Relaxed point defects in Mo5Ti11N15 (P4mm)

Each is one defect in a periodic cell, named by the atoms that it adds and removes. Nearby atoms may have rearranged, and its site needn't be the most stable one. Unless it was free, the lattice is the bulk crystal's, which may come from another functional.

One N vacancy (Mo10N29Ti22), relaxed in r2SCAN:
61
Lattice="5.9963 5.9963 0 -5.9963 5.9963 0 0 0 8.4938" pbc="T T T"
Mo 1.415 1.415 0.009
N -2.998 2.998 0.008
Mo 1.415 4.581 0.009
Mo 4.581 4.581 0.009
Mo -1.415 7.411 0.009
Ti 0 0 2.043
Mo 2.998 2.998 1.997
Ti 0 5.996 2.043
N -1.47 1.47 2.143
Ti 0.023 2.998 2.057
N -4.527 4.527 2.143
N -1.47 4.527 2.143
Ti -2.998 6.019 2.057
Ti 2.998 5.973 2.057
N 1.47 7.466 2.143
Ti -0.023 8.995 2.057
N 1.473 1.473 2.156
N 1.473 4.523 2.156
N 4.523 4.523 2.156
N -1.473 7.469 2.156
Mo -2.998 2.998 2.273
N 0 0 4.245
Ti -1.529 1.529 4.216
N -0.002 2.998 4.243
N 2.998 2.998 4.243
Ti -4.468 4.468 4.216
Ti -1.529 4.468 4.216
N -2.998 5.994 4.243
N 0 5.996 4.245
N 2.998 5.999 4.243
Ti 1.529 7.525 4.216
N 0.002 8.995 4.243
Ti 1.503 1.503 4.263
Ti 1.503 4.493 4.263
Ti 4.493 4.493 4.263
Ti -1.503 7.499 4.263
N -2.998 2.998 4.392
N -1.491 1.491 6.33
N 1.502 1.502 6.34
N -4.505 4.505 6.33
N -1.491 4.505 6.33
N 1.502 4.495 6.34
N 4.495 4.495 6.34
N -1.502 7.498 6.34
N 1.491 7.488 6.33
Ti 0 0 6.44
Ti -2.998 2.998 6.441
Ti -0.007 2.998 6.43
Ti 2.998 2.998 6.38
Ti -2.998 5.99 6.43
Ti 0 5.996 6.44
Ti 2.998 6.003 6.43
Ti 0.007 8.995 6.43
Mo -1.368 1.368 8.493
N -0.009 2.998 8.492
Mo -4.628 4.628 8.493
Mo -1.368 4.628 8.493
N -2.998 5.987 8.492
N 2.998 6.006 8.492
Mo 1.368 7.365 8.493
N 0.009 8.995 8.492
